Relaxed structures: CaMg5P4

One point defect at a time was put into CaMg5P4: Mg vacancy (site 1 of 3); P vacancy (next to 7 Mg); P vacancy (next to 3 Ca and 4 Mg). The perfect cell has 40 atoms. Its lattice was held, and the atoms relaxed.

CaMg5P4 (P-3m1), relaxed in LDA (our DFT code):
{"group": "P-3m1", "cell": {"a": 4.134, "c": 13.202}, "sites": [["Ca", "1a", 0, 0, 0], ["Mg", "1b", 0, 0, 0.5], ["Mg", "2d", "1/3", "2/3", 0.3285], ["Mg", "2d", "1/3", "2/3", 0.8118], ["P", "2d", "1/3", "2/3", 0.1287], ["P", "2d", "1/3", "2/3", 0.6122]]}

CaMg5P4 (P-3m1), relaxed in vdW-DF3-opt1 (Quantum ESPRESSO):
{"group": "P-3m1", "cell": {"a": 4.177, "c": 13.385}, "sites": [["Ca", "1a", 0, 0, 0], ["Mg", "1b", 0, 0, 0.5], ["Mg", "2d", "1/3", "2/3", 0.1884], ["Mg", "2d", "1/3", "2/3", 0.6716], ["P", "2d", "1/3", "2/3", 0.3873], ["P", "2d", "1/3", "2/3", 0.8708]]}

A neutral Mg vacancy (site 1 of 3) in CaMg5P4 (P-3m1), 40-atom cell, relaxed in r2SCAN (our DFT code):
{"group": "P-3m1", "cell": {"a": 8.375, "c": 13.491}, "sites": [["Ca", "1a", 0, 0, 0], ["Ca", "3e", 0, 0.5, 0], ["Mg", "2d", "1/3", "2/3", 0.3235], ["Mg", "2d", "1/3", "2/3", 0.8056], ["Mg", "3f", 0, 0.5, 0.5], ["Mg", "6i", 0.161, 0.3219, 0.6596], ["Mg", "6i", 0.167, 0.334, 0.1912], ["P", "2d", "1/3", "2/3", 0.1262], ["P", "2d", "1/3", "2/3", 0.6128], ["P", "6i", 0.1666, 0.3332, 0.8662], ["P", "6i", 0.1732, 0.3464, 0.3861]]}

A neutral Mg vacancy (site 1 of 3) in CaMg5P4 (P-3m1), 40-atom cell, relaxed in PBEsol (VASP):
{"group": "P-3m1", "cell": {"a": 8.354, "c": 13.35}, "sites": [["Ca", "1a", 0, 0, 0], ["Ca", "3e", 0, 0.5, 0], ["Mg", "2d", "1/3", "2/3", 0.3237], ["Mg", "2d", "1/3", "2/3", 0.806], ["Mg", "3f", 0, 0.5, 0.5], ["Mg", "6i", 0.1609, 0.3217, 0.6593], ["Mg", "6i", 0.167, 0.3341, 0.191], ["P", "2d", "1/3", "2/3", 0.1243], ["P", "2d", "1/3", "2/3", 0.6113], ["P", "6i", 0.1666, 0.3331, 0.8679], ["P", "6i", 0.1733, 0.3465, 0.3886]]}

A neutral Mg vacancy (site 1 of 3) in CaMg5P4 (P-3m1), 40-atom cell, relaxed in LDA (our DFT code):
{"group": "P-3m1", "cell": {"a": 8.269, "c": 13.202}, "sites": [["Ca", "1a", 0, 0, 0], ["Ca", "3e", 0, 0.5, 0], ["Mg", "2d", "1/3", "2/3", 0.323], ["Mg", "2d", "1/3", "2/3", 0.8068], ["Mg", "3f", 0, 0.5, 0.5], ["Mg", "6i", 0.161, 0.3219, 0.6599], ["Mg", "6i", 0.167, 0.3341, 0.1903], ["P", "2d", "1/3", "2/3", 0.1234], ["P", "2d", "1/3", "2/3", 0.6117], ["P", "6i", 0.1666, 0.3331, 0.8689], ["P", "6i", 0.1732, 0.3464, 0.3882]]}

A neutral Mg vacancy (site 1 of 3) in CaMg5P4 (P-3m1), 40-atom cell, relaxed in vdW-DF3-opt1 (Quantum ESPRESSO):
{"group": "P-3m1", "cell": {"a": 8.355, "c": 13.385}, "sites": [["Ca", "1a", 0, 0, 0], ["Ca", "3e", 0, 0.5, 0], ["Mg", "2d", "1/3", "2/3", 0.3228], ["Mg", "2d", "1/3", "2/3", 0.8066], ["Mg", "3f", 0, 0.5, 0.5], ["Mg", "6i", 0.1609, 0.3217, 0.6601], ["Mg", "6i", 0.1671, 0.3341, 0.1903], ["P", "2d", "1/3", "2/3", 0.1238], ["P", "2d", "1/3", "2/3", 0.6122], ["P", "6i", 0.1666, 0.3332, 0.8685], ["P", "6i", 0.1732, 0.3463, 0.3876]]}

A neutral P vacancy (next to 7 Mg) in CaMg5P4 (P-3m1), 40-atom cell, spin-polarized, relaxed in r2SCAN (our DFT code):
{"group": "P3m1", "cell": {"a": 8.375, "c": 13.491}, "sites": [["Ca", "1b", "1/3", "2/3", 0.0004], ["Ca", "3d", 0.3345, 0.1672, 0.0008], ["Mg", "1a", 0, 0, 0.1813], ["Mg", "1a", 0, 0, 0.6671], ["Mg", "1b", "1/3", "2/3", 0.4902], ["Mg", "1c", "2/3", "1/3", 0.3252], ["Mg", "1c", "2/3", "1/3", 0.8122], ["Mg", "3d", 0.0042, 0.5021, 0.1924], ["Mg", "3d", 0.0069, 0.5035, 0.6707], ["Mg", "3d", 0.1487, 0.2974, 0.3371], ["Mg", "3d", 0.1654, 0.3308, 0.8095], ["Mg", "3d", 0.3632, 0.1816, 0.502], ["P", "1a", 0, 0, 0.8675], ["P", "1c", "2/3", "1/3", 0.1315], ["P", "1c", "2/3", "1/3", 0.6184], ["P", "3d", 0.0002, 0.5001, 0.3861], ["P", "3d", 0.0015, 0.5008, 0.8669], ["P", "3d", 0.1654, 0.3309, 0.6084], ["P", "3d", 0.1666, 0.3331, 0.1322]]}

A neutral P vacancy (next to 7 Mg) in CaMg5P4 (P-3m1), 40-atom cell, spin-polarized, relaxed in PBEsol (VASP):
{"group": "P3m1", "cell": {"a": 8.354, "c": 13.35}, "sites": [["Ca", "1b", "1/3", "2/3", 0.0005], ["Ca", "3d", 0.3348, 0.1674, 0.0006], ["Mg", "1a", 0, 0, 0.1791], ["Mg", "1a", 0, 0, 0.668], ["Mg", "1b", "1/3", "2/3", 0.4903], ["Mg", "1c", "2/3", "1/3", 0.3256], ["Mg", "1c", "2/3", "1/3", 0.8135], ["Mg", "3d", 0.004, 0.502, 0.1919], ["Mg", "3d", 0.0075, 0.5037, 0.6708], ["Mg", "3d", 0.1484, 0.2968, 0.337], ["Mg", "3d", 0.1655, 0.331, 0.8101], ["Mg", "3d", 0.362, 0.181, 0.5031], ["P", "1a", 0, 0, 0.8695], ["P", "1c", "2/3", "1/3", 0.1297], ["P", "1c", "2/3", "1/3", 0.6184], ["P", "3d", 0.0007, 0.5003, 0.3874], ["P", "3d", 0.0018, 0.5009, 0.8688], ["P", "3d", 0.1651, 0.3302, 0.6058], ["P", "3d", 0.1667, 0.3334, 0.1303]]}

A neutral P vacancy (next to 7 Mg) in CaMg5P4 (P-3m1), 40-atom cell, spin-polarized, relaxed in LDA (our DFT code):
{"group": "P3m1", "cell": {"a": 8.269, "c": 13.202}, "sites": [["Ca", "1b", "1/3", "2/3", 0.0006], ["Ca", "3d", 0.3346, 0.1673, 0.0005], ["Mg", "1a", 0, 0, 0.1791], ["Mg", "1a", 0, 0, 0.6686], ["Mg", "1b", "1/3", "2/3", 0.4903], ["Mg", "1c", "2/3", "1/3", 0.3249], ["Mg", "1c", "2/3", "1/3", 0.8141], ["Mg", "3d", 0.0039, 0.502, 0.1912], ["Mg", "3d", 0.0072, 0.5036, 0.6713], ["Mg", "3d", 0.1482, 0.2963, 0.3368], ["Mg", "3d", 0.1655, 0.331, 0.8107], ["Mg", "3d", 0.3621, 0.181, 0.5029], ["P", "1a", 0, 0, 0.8703], ["P", "1c", "2/3", "1/3", 0.1286], ["P", "1c", "2/3", "1/3", 0.6187], ["P", "3d", 0.0005, 0.5002, 0.387], ["P", "3d", 0.0018, 0.5009, 0.8697], ["P", "3d", 0.1651, 0.3303, 0.6062], ["P", "3d", 0.1666, 0.3333, 0.1294]]}

A neutral P vacancy (next to 3 Ca and 4 Mg) in CaMg5P4 (P-3m1), 40-atom cell, spin-polarized, relaxed in r2SCAN (our DFT code):
{"group": "P3m1", "cell": {"a": 8.375, "c": 13.491}, "sites": [["Ca", "1b", "1/3", "2/3", 0.9955], ["Ca", "3d", 0.3444, 0.1722, 0.0023], ["Mg", "1a", 0, 0, 0.1884], ["Mg", "1a", 0, 0, 0.6609], ["Mg", "1b", "1/3", "2/3", 0.499], ["Mg", "1c", "2/3", "1/3", 0.3288], ["Mg", "1c", "2/3", "1/3", 0.8109], ["Mg", "3d", 0.0024, 0.5012, 0.6738], ["Mg", "3d", 0.003, 0.5015, 0.189], ["Mg", "3d", 0.1564, 0.3128, 0.8127], ["Mg", "3d", 0.1659, 0.3318, 0.3289], ["Mg", "3d", 0.3384, 0.1692, 0.5004], ["P", "1a", 0, 0, 0.3864], ["P", "1c", "2/3", "1/3", 0.1331], ["P", "1c", "2/3", "1/3", 0.614], ["P", "3d", 0.0003, 0.5002, 0.3855], ["P", "3d", 0.0005, 0.5002, 0.8684], ["P", "3d", 0.1661, 0.3322, 0.1294], ["P", "3d", 0.1672, 0.3343, 0.6137]]}

A neutral P vacancy (next to 3 Ca and 4 Mg) in CaMg5P4 (P-3m1), 40-atom cell, spin-polarized, relaxed in PBEsol (VASP):
{"group": "P3m1", "cell": {"a": 8.354, "c": 13.35}, "sites": [["Ca", "1b", "1/3", "2/3", 0.9959], ["Ca", "3d", 0.3455, 0.1728, 0.0032], ["Mg", "1a", 0, 0, 0.1882], ["Mg", "1a", 0, 0, 0.6587], ["Mg", "1b", "1/3", "2/3", 0.4986], ["Mg", "1c", "2/3", "1/3", 0.3294], ["Mg", "1c", "2/3", "1/3", 0.8114], ["Mg", "3d", 0.0022, 0.5011, 0.6736], ["Mg", "3d", 0.0034, 0.5017, 0.1887], ["Mg", "3d", 0.1562, 0.3124, 0.8132], ["Mg", "3d", 0.1658, 0.3317, 0.3291], ["Mg", "3d", 0.3386, 0.1693, 0.5001], ["P", "1a", 0, 0, 0.3886], ["P", "1c", "2/3", "1/3", 0.1319], ["P", "1c", "2/3", "1/3", 0.6125], ["P", "3d", 0.0006, 0.5003, 0.3872], ["P", "3d", 0.0006, 0.5003, 0.8703], ["P", "3d", 0.1659, 0.3318, 0.1272], ["P", "3d", 0.1674, 0.3349, 0.6121]]}

A neutral P vacancy (next to 3 Ca and 4 Mg) in CaMg5P4 (P-3m1), 40-atom cell, spin-polarized, relaxed in LDA (our DFT code) (doubtful):
{"group": "P3m1", "cell": {"a": 8.269, "c": 13.202}, "sites": [["Ca", "1b", "1/3", "2/3", 0.9975], ["Ca", "3d", 0.3465, 0.1732, 0.0042], ["Mg", "1a", 0, 0, 0.1875], ["Mg", "1a", 0, 0, 0.66], ["Mg", "1b", "1/3", "2/3", 0.4979], ["Mg", "1c", "2/3", "1/3", 0.3291], ["Mg", "1c", "2/3", "1/3", 0.8119], ["Mg", "3d", 0.0015, 0.5008, 0.6733], ["Mg", "3d", 0.0034, 0.5017, 0.1882], ["Mg", "3d", 0.159, 0.3181, 0.8132], ["Mg", "3d", 0.1658, 0.3317, 0.3283], ["Mg", "3d", 0.3377, 0.1689, 0.4996], ["P", "1a", 0, 0, 0.3881], ["P", "1c", "2/3", "1/3", 0.1315], ["P", "1c", "2/3", "1/3", 0.6128], ["P", "3d", 0.0005, 0.5002, 0.8716], ["P", "3d", 0.0009, 0.5004, 0.387], ["P", "3d", 0.1659, 0.3317, 0.1261], ["P", "3d", 0.1673, 0.3346, 0.613]]}
